Relaxed surfaces of YCoSi2 (Cmcm)

Miller indices refer to the conventional cell with roughly a = 4.0 Å, b = 16.2 Å, c = 3.9 Å. A slab's termination, or an adsorbate's site, needn't be the most stable one. Unless it was free, the lattice is the bulk crystal's, which may come from another functional.

A (110) slab (6 Co, 12 Si and 6 Y atoms), relaxed in r2SCAN:
24
Lattice="3.9579 0 0 0 8.3351 0 0 0 26.1678" pbc="T T F"
Y 0.989 6.554 7.908
Si 2.968 4.385 8.187
Co 0.989 3.393 8.498
Si 0.989 1.17 8.768
Si 2.968 8.23 9.362
Co 2.968 6.052 9.832
Si 0.989 4.887 10.228
Y 2.968 2.66 10.672
Y 0.989 7.618 11.579
Si 2.968 5.381 12.062
Co 0.989 4.282 12.41
Si 0.989 2.131 12.913
Si 2.968 0.783 13.255
Co 2.968 6.967 13.758
Si 0.989 5.868 14.105
Y 2.968 3.631 14.589
Y 0.989 0.254 15.496
Si 2.968 6.362 15.94
Co 0.989 5.197 16.336
Si 0.989 3.02 16.806
Si 2.968 1.744 17.4
Co 2.968 7.856 17.669
Si 0.989 6.864 17.981
Y 2.968 4.695 18.26

A (131) slab (10 Co, 20 Si and 10 Y atoms), relaxed in r2SCAN with the first 10 atoms held:
40
Lattice="5.6442 0 0 1.3409 9.1291 0 0 0 26.7434" pbc="T T F"
Co 3.563 8.759 11.593
Co 5.044 1.65 12.65
Si 6.432 5.498 13.072
Y 2.222 2.668 13.183
Si 2.175 9.116 13.372
Si 4.997 9.114 13.371
Y 3.61 6.432 13.56
Si 5.044 3.602 13.672
Co 6.432 7.45 14.093
Co 2.269 0.342 15.15
Co 4.974 3.955 8.065
Si 6.364 8.019 8.1
Y 2.088 5.279 8.319
Si 0.953 2.523 8.473
Si 3.352 2.537 8.454
Si 4.907 6.169 8.547
Y 3.505 8.944 8.631
Co 4.974 1.02 8.872
Co 2.184 2.908 10.354
Si 3.567 6.772 10.594
Y 4.995 3.987 10.69
Si 0.712 1.248 10.822
Si 3.678 1.252 10.836
Y 6.374 7.719 11.077
Si 2.174 4.922 11.243
Si 3.657 4.178 15.5
Y 5.101 1.381 15.667
Si 2.153 7.848 15.908
Si 5.119 7.853 15.922
Si 2.264 2.328 16.149
Y 0.837 5.113 16.053
Co 3.647 6.193 16.39
Co 6.501 8.08 17.871
Y 2.326 0.157 18.113
Si 0.924 2.931 18.197
Si 2.479 6.563 18.289
Si 4.878 6.577 18.271
Y 3.744 3.821 18.424
Si 5.112 1.081 18.644
Co 0.857 5.145 18.678

A (001) slab (6 Co, 12 Si and 6 Y atoms), relaxed in r2SCAN:
24
Lattice="4.024 0 0 2.012 8.0886 0 0 0 25.1947" pbc="T T F"
Co 2.012 2.918 7.607
Si 4.024 3.994 7.647
Si 2.012 0.619 7.658
Y 2.012 6.373 7.75
Y 4.024 1.731 9.591
Si 2.012 4.02 9.592
Co 4.024 5.219 9.57
Si 4.024 7.448 9.65
Si 2.012 0.709 11.628
Co 2.012 2.922 11.601
Si 4.024 4.044 11.565
Y 2.012 6.315 11.609
Y 4.024 1.773 13.585
Si 2.012 4.044 13.63
Co 4.024 5.167 13.594
Si 4.024 7.38 13.566
Si 2.012 0.641 15.545
Co 2.012 2.87 15.624
Si 4.024 4.068 15.603
Y 2.012 6.358 15.603
Y 4.024 1.716 17.444
Si 2.012 4.095 17.548
Si 4.024 7.469 17.537
Co 4.024 5.171 17.588

A (111) slab (16 Co, 32 Si and 16 Y atoms), relaxed in r2SCAN:
64
Lattice="8.3351 0 0 1.9427 11.1201 0 0 0 26.4195" pbc="T T F"
Si 3.837 1.306 7.891
Si 5.361 9.846 7.901
Si 1.31 6.137 8.549
Si 8.366 0.594 8.55
Y 1.679 3.222 8.733
Y 2.685 8.785 8.721
Co 2.152 0.271 8.852
Co 3.475 5.75 9.118
Co 4.958 2.681 9.154
Co 6.014 8.182 9.162
Si 7.136 2.353 9.487
Y 6.6 5.283 9.463
Si 8.204 7.804 9.501
Y 7.631 10.796 9.497
Si 3.409 1.439 10.43
Si 4.449 7.204 10.447
Si 4.899 9.827 10.423
Si 3.863 4.069 10.491
Si 8.466 3.433 11.255
Si 9.461 8.984 11.252
Y 0.725 0.486 11.486
Y 1.714 6.038 11.45
Co 3.28 8.7 11.635
Co 2.259 3 11.65
Co 4.993 5.477 11.885
Co 5.993 11.027 12.024
Y 5.678 2.454 12.199
Y 6.665 8.073 12.184
Si 7.145 5.101 12.354
Si 8.144 10.646 12.408
Si 3.436 4.264 13.152
Si 3.929 7.088 13.157
Si 2.957 1.52 13.268
Si 4.406 9.816 13.263
Si 8.526 6.259 14.011
Si 7.582 0.683 14.065
Y 0.715 3.33 14.221
Y 1.67 8.831 14.236
Co 2.342 5.878 14.396
Co 1.4 0.307 14.534
Co 4.134 2.785 14.769
Co 5.055 8.204 14.784
Y 5.667 5.298 14.934
Y 6.621 10.867 14.969
Si 6.262 2.352 15.164
Si 7.209 7.921 15.167
Si 2.529 1.715 15.929
Si 2.984 4.345 15.989
Si 3.436 7.077 15.997
Si 3.886 9.7 15.973
Si 7.591 3.432 16.932
Y 9.04 6.108 16.922
Si 8.466 9.1 16.919
Y 8.127 0.501 16.956
Co 2.917 0.034 17.302
Co 1.434 3.103 17.266
Co 2.321 8.723 17.258
Co 4.24 5.514 17.567
Y 4.713 2.562 17.687
Y 5.65 8.119 17.699
Si 6.361 5.19 17.869
Si 7.026 10.768 17.871
Si 2.555 4.478 18.528
Si 2.974 7.058 18.519

A (100) slab (12 Co, 24 Si and 12 Y atoms), relaxed in r2SCAN:
48
Lattice="3.9579 0 0 0 16.1772 0 0 0 25.3601" pbc="T T F"
Co 0.989 5.158 7.639
Si 0.989 7.411 7.577
Si 2.968 8.767 7.577
Co 2.968 11.019 7.639
Si 2.968 4.12 7.686
Si 0.989 12.057 7.686
Y 0.989 1.891 7.794
Y 2.968 14.286 7.794
Si 2.968 0.675 9.627
Co 2.968 2.889 9.631
Co 0.989 13.289 9.631
Si 0.989 15.502 9.627
Si 0.989 4.104 9.675
Y 2.968 6.374 9.664
Y 0.989 9.803 9.664
Si 2.968 12.073 9.675
Y 0.989 1.761 11.657
Si 2.968 4.042 11.657
Co 0.989 5.186 11.677
Si 0.989 7.392 11.694
Si 2.968 8.785 11.694
Co 2.968 10.991 11.677
Si 0.989 12.135 11.657
Y 2.968 14.416 11.657
Si 2.968 0.697 13.666
Co 2.968 2.903 13.683
Si 0.989 4.046 13.703
Y 2.968 6.327 13.703
Y 0.989 9.85 13.703
Si 2.968 12.131 13.703
Co 0.989 13.274 13.683
Si 0.989 15.48 13.666
Y 0.989 1.714 15.696
Si 2.968 3.985 15.685
Co 0.989 5.2 15.729
Si 0.989 7.413 15.733
Si 2.968 8.764 15.733
Co 2.968 10.977 15.729
Si 0.989 12.193 15.685
Y 2.968 14.463 15.696
Y 2.968 6.198 17.566
Y 0.989 9.979 17.566
Co 2.968 2.931 17.721
Si 0.989 3.969 17.674
Si 2.968 12.208 17.674
Co 0.989 13.246 17.721
Si 2.968 0.678 17.783
Si 0.989 15.499 17.783

A (101) slab (16 Co, 32 Si and 16 Y atoms), relaxed in r2SCAN:
64
Lattice="5.6442 0 0 0 16.1772 0 0 0 27.9978" pbc="T T F"
Si 3.51 12.143 7.987
Co 5.062 11.066 9.042
Si 4.904 8.841 9.13
Co 1.994 13.23 9.095
Si 2.09 15.449 9.128
Y 2.117 9.861 9.196
Y 4.954 14.401 9.192
Si 2.114 4.071 9.324
Si 3.565 0.667 10.343
Co 3.604 2.914 10.385
Co 0.594 5.177 10.402
Si 0.71 7.409 10.353
Y 0.736 1.72 10.491
Y 3.546 6.391 10.47
Si 3.515 12.136 10.533
Si 0.668 12.138 10.566
Si 2.087 4.056 11.829
Si 4.896 4.052 11.832
Si 2.055 8.756 11.924
Y 4.893 9.849 11.938
Co 2.092 10.967 11.903
Co 4.875 13.272 11.942
Y 2.09 14.419 11.93
Si 4.881 15.483 11.93
Y 3.476 1.767 13.233
Co 0.672 2.898 13.219
Co 3.458 5.176 13.25
Y 0.653 6.325 13.236
Si 0.664 0.688 13.282
Si 3.476 7.385 13.273
Si 0.667 12.131 13.314
Si 3.436 12.129 13.364
Si 4.89 4.048 14.634
Si 2.015 4.046 14.684
Si 4.85 8.792 14.725
Co 4.868 11.001 14.748
Si 2.018 15.489 14.715
Y 2.029 9.852 14.762
Co 2.01 13.279 14.779
Y 4.85 14.41 14.764
Si 3.445 0.694 16.067
Y 0.591 1.758 16.068
Co 3.451 2.905 16.056
Co 0.589 5.211 16.095
Y 3.433 6.328 16.059
Si 0.627 7.421 16.074
Si 0.594 12.121 16.169
Si 3.43 12.126 16.166
Si 2.014 4.039 17.432
Si 4.811 4.041 17.465
Y 4.781 9.786 17.528
Y 1.945 14.457 17.507
Si 1.972 8.768 17.644
Co 2.088 11.001 17.596
Co 4.722 13.264 17.613
Si 4.761 15.51 17.655
Si 0.568 12.106 18.674
Y 3.372 1.776 18.806
Y 0.565 6.316 18.802
Si 0.592 0.728 18.87
Co 0.688 2.947 18.903
Si 3.422 7.336 18.868
Co 3.264 5.112 18.955
Si 4.816 4.034 20.011

A (061) slab (10 Co, 20 Si and 10 Y atoms), relaxed in r2SCAN:
40
Lattice="4.024 0 0 2.012 14.3669 0 0 0 25.3251" pbc="T T F"
Si 4.024 6.566 7.529
Co 4.024 4.456 8.091
Y 2.012 1.479 8.181
Si 2.012 11.302 8.182
Si 2.012 13.66 8.238
Co 2.012 6.468 8.411
Y 4.024 9.208 8.455
Si 2.012 4.299 8.975
Si 4.024 2.886 9.87
Co 4.024 0.599 10.048
Si 2.012 7.876 10.219
Y 4.024 12.574 10.181
Si 2.012 10.352 10.384
Y 4.024 5.71 10.724
Co 2.012 3.313 10.954
Si 2.012 1.052 11.075
Si 2.012 13.856 12.095
Co 2.012 11.583 12.234
Y 4.024 9.243 12.343
Si 2.012 7.048 12.592
Si 2.012 4.625 12.733
Y 4.024 2.43 12.982
Co 2.012 0.09 13.091
Si 4.024 12.184 13.23
Si 2.012 10.621 14.251
Co 2.012 8.36 14.371
Y 4.024 5.963 14.601
Si 2.012 1.321 14.941
Si 2.012 3.798 15.106
Y 2.012 13.467 15.144
Co 4.024 11.075 15.277
Si 4.024 8.788 15.455
Si 2.012 7.374 16.35
Y 4.024 2.466 16.87
Co 2.012 5.205 16.915
Si 2.012 0.372 17.144
Y 2.012 10.194 17.144
Si 4.024 12.381 17.087
Co 4.024 7.217 17.235
Si 4.024 5.107 17.796

A (151) slab (10 Co, 20 Si and 10 Y atoms), relaxed in r2SCAN with the first 14 atoms held:
40
Lattice="5.6442 0 0 -1.528 10.7326 0 0 0 25.382" pbc="T T F"
Si -0.647 6.825 10.91
Si 2.175 6.827 10.912
Co 0.787 5.039 11.225
Y 3.563 9.478 11.352
Si 3.656 1.524 11.903
Si 0.741 10.273 12.045
Y 0.834 2.318 12.596
Co 3.61 6.757 12.723
Si -0.6 4.972 13.038
Si 2.222 4.97 13.037
Co 3.656 3.184 13.351
Y 0.787 7.624 13.479
Si -0.647 10.402 14.03
Si 3.61 8.418 14.172
Si 3.423 5.316 7.803
Si 2.231 3.333 7.873
Y 0.604 5.938 8.376
Si 1.715 8.672 8.378
Si -0.603 8.652 8.871
Co 3.347 10.053 8.858
Co 3.325 7.227 8.977
Y 2.133 0.676 9.177
Si 4.953 1.373 9.81
Si 0.773 3.347 9.758
Y 3.585 4.173 10.501
Co 0.867 8.602 10.589
Y 3.687 0.398 14.641
Co 0.96 4.851 14.936
Si 5.075 3.183 15.064
Si 2.36 2.995 15.217
Co 0.653 1.32 15.571
Y 3.716 5.765 15.582
Si 0.871 6.64 16.34
Si 2.367 8.514 16.298
Y -0.44 9.306 16.773
Co 4.079 2.435 16.89
Si 2.275 1.224 17.202
Co 2.478 10.574 17.167
Y 0.916 3.865 17.525
Si -0.007 1.159 17.881
